Relaxed point defects in Te2SeSCd4 (I-4)

Each is one defect in a periodic cell, named by the atoms that it adds and removes. Nearby atoms may have rearranged, and its site needn't be the most stable one. Unless it was free, the lattice is the bulk crystal's, which may come from another functional.

One interstitial Cd atom (Cd65S16Se16Te32, charge +2), relaxed in r2SCAN:
129
Lattice="0 -12.5661 -12.5202 -12.5661 0 -12.5202 12.5661 0 -12.5202" pbc="T T T"
Cd -1.602 -11.134 -32.902
Se -0.011 -12.557 -31.3
Cd -4.895 -10.952 -29.704
Cd 1.424 -10.95 -29.72
Cd -1.372 -7.905 -29.735
S 0.001 -9.441 -28.2
Cd 1.697 -8.192 -26.801
Cd -1.534 -4.533 -26.822
Cd -1.51 -10.858 -26.673
Cd 4.8 -10.832 -26.662
Cd -4.758 -8.057 -26.666
Cd -7.808 -10.813 -26.649
Te -12.519 -12.559 -25.067
Se -3.154 -9.473 -25.093
Te 0.067 -6.316 -25.119
Se 3.181 -9.451 -25.04
Cd -4.532 -11.083 -23.458
Cd 1.753 -11.068 -23.463
Cd -1.721 -8 -23.478
Cd -4.801 -4.719 -23.474
Cd -1.588 -4.705 -23.499
Cd -10.802 -11.019 -23.435
Cd 8.048 -11.009 -23.445
Cd -8.065 -7.808 -23.448
Cd 4.574 -7.816 -23.445
Cd 1.877 -4.759 -23.438
Cd -1.706 -1.367 -23.416
Te -6.253 -9.4 -21.967
S -3.104 -6.244 -22
S 3.143 -12.562 -21.926
S -9.38 -12.535 -21.926
S 9.423 -12.534 -21.895
Te 0.043 -9.446 -21.896
Te 6.293 -9.433 -21.904
S 3.169 -6.306 -21.913
Te 0.045 -3.137 -21.822
Cd -1.615 -11.196 -20.394
Cd 4.669 -11.186 -20.39
Cd -7.841 -11.133 -20.394
Cd -10.942 -7.669 -20.39
Cd -4.697 -7.698 -20.362
Cd 1.655 -7.685 -20.37
Cd 7.912 -7.669 -20.392
Cd -7.932 -4.902 -20.371
Cd 4.708 -4.9 -20.404
Cd -4.664 -1.357 -20.373
Cd -1.64 -4.927 -20.185
Cd 1.804 -1.214 -20.224
Se -6.264 -12.557 -18.795
Se 0.014 -12.557 -18.802
Se 6.28 -12.563 -18.782
Te -9.403 -9.414 -18.801
Te -3.112 -9.407 -18.809
Te 3.157 -9.441 -18.781
Te 9.42 -9.424 -18.782
Se -6.271 -6.264 -18.798
Se 0.038 -6.325 -18.754
Se 6.289 -6.293 -18.794
Te 3.157 -3.179 -18.788
Te -3.168 -3.112 -18.757
Cd 1.39 -10.951 -17.183
Cd -4.874 -10.929 -17.208
Cd -7.648 -7.9 -17.196
Cd 4.901 -7.905 -17.192
Cd -11.17 -4.668 -17.221
Cd -4.897 -4.673 -17.155
Cd 1.39 -4.667 -17.155
Cd 7.676 -4.661 -17.224
Cd -7.661 -1.622 -17.18
Cd -1.377 -1.619 -17.157
Cd 4.897 -1.606 -17.211
Cd -1.386 -7.916 -17.148
Te 3.156 -12.562 -15.672
Te -3.101 -12.549 -15.689
S -6.264 -9.424 -15.669
S 6.283 -9.43 -15.664
Te -9.402 -6.262 -15.68
Te -3.127 -6.276 -15.656
Te 3.139 -6.3 -15.673
Te 9.407 -6.308 -15.695
S 6.276 -3.155 -15.687
S 0.008 -3.141 -15.652
Te -3.149 -0.01 -15.667
Te 3.16 -0.002 -15.665
S 0.009 -9.437 -15.649
S -6.284 -3.146 -15.65
Cd 7.73 -1.649 -14.261
Cd 4.721 -4.519 -14.162
Cd -11.008 -1.749 -14.156
Cd -1.518 -10.803 -14.111
Cd -4.741 -8.034 -14.137
Cd 1.528 -8.037 -14.124
Cd -7.781 -4.537 -14.107
Cd -1.517 -4.528 -14.113
Cd -4.748 -1.765 -14.123
Cd 1.538 -1.748 -14.134
Te 6.233 -6.314 -12.59
Se -3.13 -9.417 -12.531
Se 3.145 -9.429 -12.534
Te -6.261 -6.291 -12.529
Te 0.013 -6.283 -12.534
Se -9.408 -3.127 -12.534
Se -3.135 -3.143 -12.527
Se 3.144 -3.143 -12.537
Se 9.438 -3.12 -12.512
Te -6.285 -0.008 -12.545
Te 0.002 -0.014 -12.535
Te 6.305 -0.006 -12.51
Cd -1.742 -7.794 -10.931
Cd -4.511 -4.763 -10.927
Cd 1.753 -4.758 -10.929
Cd -8.004 -1.526 -10.919
Cd -1.747 -1.536 -10.923
Cd 4.502 -1.516 -10.944
Te 0.009 -9.413 -9.404
S -3.134 -6.287 -9.401
S 3.144 -6.28 -9.402
Te -6.264 -3.143 -9.404
Te 0.012 -3.141 -9.405
S -3.134 -0.004 -9.405
Te 6.231 -3.091 -9.347
Cd -1.603 -4.896 -7.887
Cd -4.657 -1.389 -7.87
Cd 1.618 -1.388 -7.879
Se 0.006 -6.284 -6.28
Te -3.128 -3.147 -6.288
Te 3.143 -3.125 -6.266
Cd -1.375 -1.617 -4.711
S 0.027 -3.122 -3.171

Te in place of one Cd atom (Cd63S16Se16Te33, charge +2), relaxed in r2SCAN:
128
Lattice="0 -12.5661 -12.5202 -12.5661 0 -12.5202 12.5661 0 -12.5202" pbc="T T T"
Te 0.025 -9.484 -34.441
Cd -1.644 -11.204 -32.953
Se -6.279 -12.56 -31.292
Te -3.063 -9.458 -31.269
Se 0.009 -6.297 -31.279
Te 1.259 -10.933 -29.751
Cd -4.888 -10.945 -29.701
Cd -1.416 -7.841 -29.647
Te -3.087 -12.535 -28.188
Te 3.105 -12.489 -28.232
S -0.008 -9.268 -27.975
Cd -7.821 -10.825 -26.666
Cd 4.793 -10.655 -26.578
Cd -4.813 -8.034 -26.612
Cd -1.548 -4.491 -26.643
Cd -1.584 -10.795 -26.543
Cd 1.582 -7.88 -26.479
Te -6.256 -12.55 -25.077
Se 3.139 -3.163 -25.056
Te 0.009 -12.526 -25.014
Se -3.207 -9.406 -24.987
Se 3.143 -9.39 -24.977
Se 9.434 -9.448 -25.039
Te -0.066 -6.225 -24.983
Cd -10.807 -11.075 -23.493
Cd 7.979 -11.061 -23.493
Cd -8.086 -7.8 -23.457
Cd -1.783 -1.513 -23.466
Cd -4.593 -11.036 -23.379
Cd 1.754 -11.023 -23.38
Cd -1.782 -7.811 -23.405
Cd 4.585 -7.793 -23.379
Cd -4.547 -4.757 -23.429
Cd 1.764 -4.754 -23.425
S -3.145 -12.56 -21.913
S 3.14 -12.564 -21.897
Te -6.36 -9.397 -21.866
Te -0.011 -9.407 -21.9
Te 6.31 -9.448 -21.885
S -3.178 -6.283 -21.894
S 3.145 -6.28 -21.903
S 9.445 -6.305 -21.909
Te -0.062 -3.173 -21.947
Cd 1.73 -1.552 -20.554
Cd -7.834 -11.336 -20.463
Cd -1.606 -11.187 -20.388
Cd 4.664 -11.174 -20.361
Cd -11.022 -7.661 -20.419
Cd -4.672 -7.677 -20.355
Cd 1.624 -7.671 -20.373
Cd 7.958 -7.714 -20.36
Cd -7.931 -4.875 -20.375
Cd -1.629 -4.923 -20.365
Cd 4.71 -4.931 -20.382
Cd -4.714 -1.38 -20.405
Se 0.032 -0.208 -18.943
Se -0.003 -12.564 -18.782
Te -9.36 -9.481 -18.791
Te -3.132 -9.429 -18.797
Te 3.131 -9.428 -18.781
Se -6.329 -6.299 -18.785
Se -0.002 -6.289 -18.782
Se 6.315 -6.32 -18.783
Te 3.129 -3.203 -18.788
Te 9.446 -3.176 -18.763
Te -3.18 -3.146 -18.825
Cd 4.955 -1.699 -17.322
Cd 1.39 -10.954 -17.18
Cd -4.834 -10.95 -17.169
Cd -1.381 -7.916 -17.185
Cd 4.896 -7.918 -17.193
Cd -4.917 -4.665 -17.193
Cd 7.66 -4.677 -17.178
Cd -11.183 -4.624 -17.204
Cd -1.455 -1.688 -17.176
Cd -7.67 -1.605 -17.168
Cd 1.381 -4.721 -17.147
Cd -7.624 -7.821 -17.05
S -6.242 -9.416 -15.653
S -0.001 -9.433 -15.656
S 6.286 -9.431 -15.658
Te -3.133 -6.271 -15.693
Te 3.149 -6.311 -15.65
S -0.014 -3.159 -15.669
S -6.266 -3.126 -15.656
S 6.246 -3.128 -15.664
S 12.56 -3.143 -15.655
Te 9.388 -6.274 -15.603
Te -9.443 -6.242 -15.644
Te 9.435 -0.013 -15.641
Cd -1.512 -10.818 -14.12
Cd 1.519 -8.051 -14.125
Cd -4.694 -8.004 -14.11
Cd -1.536 -4.557 -14.106
Cd -7.773 -4.519 -14.118
Cd 4.734 -4.546 -14.131
Cd -11.033 -1.763 -14.13
Cd 1.401 -1.782 -14.08
Cd -4.716 -1.734 -14.145
Cd 7.798 -1.747 -14.138
Se 3.116 -3.113 -12.565
Te 6.192 -0.017 -12.583
Se 3.14 -9.438 -12.536
Te -6.268 -6.292 -12.525
Te 0.003 -6.305 -12.521
Te 6.247 -6.267 -12.5
Se -3.135 -3.138 -12.526
Se 9.38 -3.134 -12.523
Te 12.559 -0.027 -12.537
Cd -7.969 -1.566 -10.999
Cd -1.74 -7.835 -10.907
Cd -4.512 -4.772 -10.917
Cd 1.735 -4.748 -10.932
Cd -1.758 -1.522 -10.92
Cd 4.489 -1.531 -10.904
S -9.392 -0.045 -9.469
S 3.112 -6.291 -9.375
Te -6.269 -3.155 -9.393
Te -0.001 -3.135 -9.394
Te 6.249 -3.144 -9.405
S 9.382 -0.006 -9.424
Cd -1.599 -4.906 -7.87
Cd -4.613 -1.441 -7.872
Cd 1.602 -1.383 -7.857
Te 3.142 -3.117 -6.262
Se -6.229 -0.01 -6.265
Cd -1.384 -1.613 -4.664
Te 3.129 -0.008 -3.137

One Cd vacancy (Cd63S16Se16Te32, charge -2), relaxed in r2SCAN:
127
Lattice="0 -12.5661 -12.5202 -12.5661 0 -12.5202 12.5661 0 -12.5202" pbc="T T T"
S 3.138 -12.555 -34.404
Te 0.004 -9.416 -34.384
Cd -1.536 -11.284 -32.834
Se -6.27 -12.561 -31.3
Te -3.094 -9.437 -31.305
Se 0.023 -6.313 -31.302
Se 0.131 -12.428 -31.208
Te 2.943 -9.579 -31.096
Cd -4.84 -10.947 -29.694
Cd -1.286 -7.987 -29.641
Te 2.976 -12.407 -28.398
Te -3.101 -12.564 -28.173
S 0.073 -9.489 -28.194
S -6.27 -9.427 -28.17
S 6.266 -9.429 -28.182
Te 3.157 -6.306 -28.165
Cd 4.656 -10.917 -26.763
Cd -1.465 -10.736 -26.687
Cd 1.468 -8.087 -26.686
Cd -7.794 -10.813 -26.628
Cd -4.728 -8.024 -26.648
Cd -1.53 -4.555 -26.645
Te 6.27 -12.541 -25.066
Se 3.152 -9.433 -25.067
Te -12.555 -12.56 -25.033
Se -9.421 -9.427 -25.034
Se -3.145 -9.431 -25.031
Te 0.014 -6.28 -25.039
Cd 1.753 -11.05 -23.488
Cd 4.52 -7.831 -23.465
Cd 8.036 -11.05 -23.44
Cd -10.823 -11.022 -23.387
Cd -4.545 -11.03 -23.425
Cd -8.017 -7.812 -23.425
Cd -1.747 -7.805 -23.448
Cd -4.529 -4.756 -23.438
Cd 1.753 -4.751 -23.432
Cd -1.742 -1.533 -23.427
Te -6.303 -9.443 -21.877
Te 0.011 -9.431 -21.922
Te 6.292 -9.416 -21.914
S -9.417 -6.285 -21.91
S -3.14 -6.283 -21.908
S 3.151 -6.292 -21.917
Te 0.014 -3.136 -21.897
S -3.134 -0.001 -21.913
Cd -1.615 -11.17 -20.385
Cd 4.681 -11.18 -20.392
Cd -4.678 -7.675 -20.382
Cd 1.614 -7.67 -20.386
Cd 7.931 -7.693 -20.355
Cd -7.886 -4.9 -20.38
Cd -1.62 -4.874 -20.376
Cd 4.659 -4.881 -20.369
Cd -4.639 -1.398 -20.367
Cd -8.013 -11.074 -20.259
Cd -10.814 -7.76 -20.287
Cd 1.54 -1.316 -20.309
Te -3.142 -9.428 -18.776
Te 3.152 -9.424 -18.785
Se -6.284 -6.292 -18.772
Se 0.005 -6.277 -18.779
Se 6.291 -6.285 -18.784
Te -9.425 -3.148 -18.779
Te -3.113 -3.126 -18.75
Te 3.16 -3.111 -18.79
Se 6.258 -0.005 -18.783
Cd -7.756 -7.998 -17.286
Cd -1.27 -1.518 -17.258
Cd -4.932 -10.958 -17.187
Cd 1.397 -10.95 -17.178
Cd -1.394 -7.89 -17.177
Cd 4.905 -7.893 -17.17
Cd -11.168 -4.712 -17.163
Cd -4.882 -4.672 -17.183
Cd 7.677 -4.661 -17.172
Cd 1.41 -4.622 -17.198
Cd -7.664 -1.621 -17.186
Cd 4.821 -1.533 -17.062
Te -3.141 -12.562 -15.66
Te 3.143 -6.276 -15.654
Te 9.445 -6.295 -15.687
S -12.562 -3.148 -15.651
S -6.276 -3.141 -15.652
S 0.021 -3.113 -15.663
S 6.286 -3.135 -15.651
S 0.005 -9.423 -15.65
Te -3.134 -6.281 -15.632
Te -9.417 -0.001 -15.648
Cd 1.64 -1.641 -14.239
Cd -1.527 -10.82 -14.114
Cd -4.783 -8.058 -14.139
Cd 1.532 -8.025 -14.111
Cd -7.816 -4.544 -14.132
Cd -1.493 -4.493 -14.142
Cd 4.76 -4.515 -14.114
Cd -11.042 -1.757 -14.111
Cd -4.73 -1.734 -14.142
Cd 7.801 -1.745 -14.113
Te 0.005 -0.006 -12.559
Se -3.142 -9.421 -12.524
Te -6.273 -6.285 -12.521
Te -0.002 -6.27 -12.525
Te 6.29 -6.283 -12.526
Se -9.411 -3.132 -12.513
Se -3.134 -3.142 -12.524
Se 3.132 -3.121 -12.537
Se 9.429 -3.141 -12.525
Te -6.281 -0.013 -12.515
Cd -1.728 -7.827 -10.899
Cd -4.522 -4.759 -10.919
Cd 1.768 -4.752 -10.922
Cd -8.051 -1.501 -10.88
Cd -1.729 -1.507 -10.936
Cd 4.543 -1.523 -10.939
S -3.134 -6.284 -9.389
Te -6.274 -3.143 -9.396
Te 0 -3.149 -9.392
Te 6.293 -3.133 -9.389
S -3.139 -0.002 -9.391
S 3.146 0.001 -9.402
Cd 1.623 -1.397 -7.869
Cd -1.586 -4.925 -7.838
Cd -4.688 -1.369 -7.845
Te -3.137 -3.144 -6.278
Se 0.004 -0.002 -6.262
Cd -1.395 -1.628 -4.658
